Relaxed structures from a DFT study of these cases:
- interstitial C in Mo5Si3 (I4/mcm)
- C on Si's site in Mo5Si3 (I4/mcm)
- off-center C on Mo's site in Mo5Si3 (I4/mcm)

They can include metastable forms and reference structures, such as a clean host or a free molecule. Learned potentials proposed many of the starting structures, and made any amorphous part.

A periodic cell (CMo119Si72), relaxed in r2SCAN:
192
Lattice="-9.6414 9.6414 0 -9.6414 -9.6414 0 0 9.6414 14.6871" pbc="T T T"
Mo -10.378 -7.484 0.011
Si -8.032 -6.432 0.019
Mo -12.289 -5.566 0.016
Mo -6.981 -4.082 0.011
Si -11.245 -3.213 0.019
Mo -13.711 -2.667 0.015
Mo -8.897 -2.162 0.012
Si -6.428 -1.616 0.004
Mo -11.797 -0.745 0.005
Mo -17.125 0.739 0.004
Si -3.2 1.604 0.007
Mo -15.207 2.661 0.005
Mo -5.556 2.653 0.008
Mo -9.639 4.828 1.082
Mo -14.464 -0.004 1.224
Si -9.64 0.007 1.22
Mo -4.814 -0.007 1.224
Si -14.458 4.817 1.221
Si -4.807 4.814 1.232
Si -9.64 9.641 1.223
Mo -9.637 -4.822 1.258
Mo -7.483 -0.743 2.449
Mo -11.799 0.749 2.44
Si -6.428 1.608 2.44
Mo -8.897 2.168 2.421
Mo -13.713 2.663 2.444
Si -11.239 3.223 2.398
Mo -6.982 4.076 2.432
Mo -12.298 5.56 2.423
Si -8.035 6.426 2.402
Mo -5.561 6.976 2.448
Mo -10.383 7.478 2.426
Si -12.847 8.026 2.442
Mo -7.482 8.897 2.446
Mo -12.295 -4.081 2.47
Si -8.031 -3.213 2.475
Mo -5.561 -2.667 2.451
Mo -10.377 -2.159 2.464
Si -12.846 -1.611 2.455
Mo -2.154 0.742 2.453
Si -16.073 1.613 2.455
Mo -18.54 2.161 2.467
Mo -4.07 2.66 2.458
Si -1.6 3.214 2.477
Mo -16.622 4.081 2.467
Mo -9.64 4.826 3.603
Mo -9.638 -4.817 3.743
Mo -14.462 0.002 3.672
Si -9.641 0.005 3.667
Mo -4.819 -0.004 3.672
Si -14.463 4.821 3.674
Si -4.818 4.819 3.676
Si -9.641 9.642 3.673
Si -11.244 -3.214 4.935
Mo -8.9 -2.157 4.917
Si -6.434 -1.612 4.903
Mo -11.799 -0.743 4.898
Mo -7.484 0.749 4.885
Si -12.852 1.615 4.891
Si -3.209 1.61 4.906
Mo -10.384 2.167 4.872
Mo -15.211 2.666 4.903
Mo -5.565 2.664 4.892
Si -17.682 3.221 4.945
Si -8.037 3.218 4.868
Mo -12.304 4.083 4.879
Mo -2.655 4.076 4.916
Mo -16.626 5.562 4.923
Mo -6.98 5.561 4.879
Si -11.253 6.429 4.87
Mo -13.724 6.976 4.897
Mo -4.075 6.98 4.9
Mo -8.902 7.482 4.878
Si -6.434 8.031 4.888
Mo -11.798 8.898 4.895
Mo -7.485 10.39 4.902
Mo -10.383 11.808 4.917
Mo -14.464 0.002 6.12
Si -9.644 0.008 6.112
Mo -4.823 -0.001 6.121
Si -14.471 4.822 6.128
Mo -9.647 4.826 6.083
Si -4.815 4.821 6.121
Si -9.643 9.649 6.123
Mo -9.648 -4.813 6.247
Mo -7.487 -0.744 7.334
Mo -11.806 0.751 7.335
Si -6.438 1.615 7.337
Mo -8.901 2.176 7.32
Mo -13.722 2.67 7.341
Mo -4.074 2.66 7.345
Si -11.255 3.217 7.322
Mo -6.985 4.087 7.329
Mo -12.31 5.561 7.337
Si -8.038 6.431 7.323
Mo -5.569 6.978 7.334
Mo -10.387 7.481 7.331
Si -12.857 8.028 7.341
Mo -7.487 8.897 7.335
Mo -11.804 10.393 7.349
Mo -10.376 -2.144 7.368
Mo -16.635 4.085 7.38
Mo -2.66 5.564 7.365
Si -17.704 6.411 7.442
Mo -15.227 6.976 7.357
Si -3.209 8.03 7.354
Si -6.433 11.255 7.361
Mo -8.899 11.811 7.375
Si -11.23 12.877 7.436
Si -9.658 0.057 8.544
Si -14.476 4.817 8.578
Mo -9.647 4.824 8.552
Si -4.839 4.823 8.561
Mo -14.473 9.636 8.566
Si -9.642 9.627 8.566
Mo -4.822 9.639 8.569
Mo -9.62 14.466 8.909
Mo -8.955 -2.047 9.754
Mo -11.802 -0.758 9.784
Mo -7.493 0.75 9.778
Si -12.852 1.609 9.787
Mo -10.393 2.18 9.787
Mo -15.212 2.652 9.799
Mo -5.567 2.66 9.789
Si -8.036 3.214 9.781
Mo -12.308 4.081 9.785
Mo -2.704 4.08 9.791
Mo -6.994 5.565 9.783
Si -11.259 6.43 9.784
Mo -13.73 6.968 9.785
Mo -4.088 6.971 9.785
Mo -8.903 7.472 9.784
Si -16.095 8.013 9.802
Si -6.434 8.024 9.786
Mo -11.806 8.896 9.791
Mo -7.485 10.368 9.794
Si -12.86 11.242 9.805
Mo -10.37 11.776 9.791
Mo -16.663 5.512 9.866
Si -1.624 6.379 9.949
Si -8.058 12.83 9.987
C -9.116 15.425 10.85
Si -9.65 0.041 11.008
Si -14.449 4.808 11.02
Mo -9.644 4.821 11.014
Si -4.859 4.815 11.013
Mo -14.474 9.629 11.011
Si -9.646 9.613 11.016
Mo -4.807 9.624 11.018
Si -11.206 12.888 12.04
Mo -11.792 0.734 12.237
Si -6.431 1.61 12.241
Mo -8.894 2.165 12.245
Mo -13.706 2.651 12.246
Si -11.247 3.208 12.246
Mo -6.991 4.076 12.246
Mo -2.709 5.52 12.221
Mo -12.292 5.562 12.244
Si -8.03 6.427 12.247
Mo -15.175 6.96 12.241
Mo -5.564 6.977 12.241
Mo -10.38 7.473 12.245
Mo -0.673 7.483 12.194
Si -12.844 8.03 12.239
Si -3.18 8.008 12.232
Mo -17.14 8.904 12.234
Mo -7.484 8.891 12.242
Mo -11.801 10.396 12.237
Si -6.417 11.221 12.227
Mo -8.912 11.769 12.245
Mo -13.709 12.298 12.236
Si -17.586 6.425 12.295
Mo -6.913 13.661 12.288
Mo -9.639 14.462 13.153
Si -9.64 0.003 13.46
Si -14.427 4.814 13.476
Mo -9.64 4.821 13.478
Si -4.832 4.812 13.463
Mo -14.467 9.631 13.459
Si -9.645 9.628 13.466
Mo -4.808 9.628 13.465
Si -8.051 12.867 14.61
Si -11.228 16.046 14.574
Mo -4.067 6.971 14.685
Si -16.073 8.022 14.672
Mo -2.149 8.882 14.676
Mo -7.476 10.387 14.685
Si -12.857 11.245 14.672
Mo -10.392 11.81 14.661
Mo -12.298 13.707 14.664
Mo -6.958 15.191 14.684
Mo -8.897 17.125 14.677
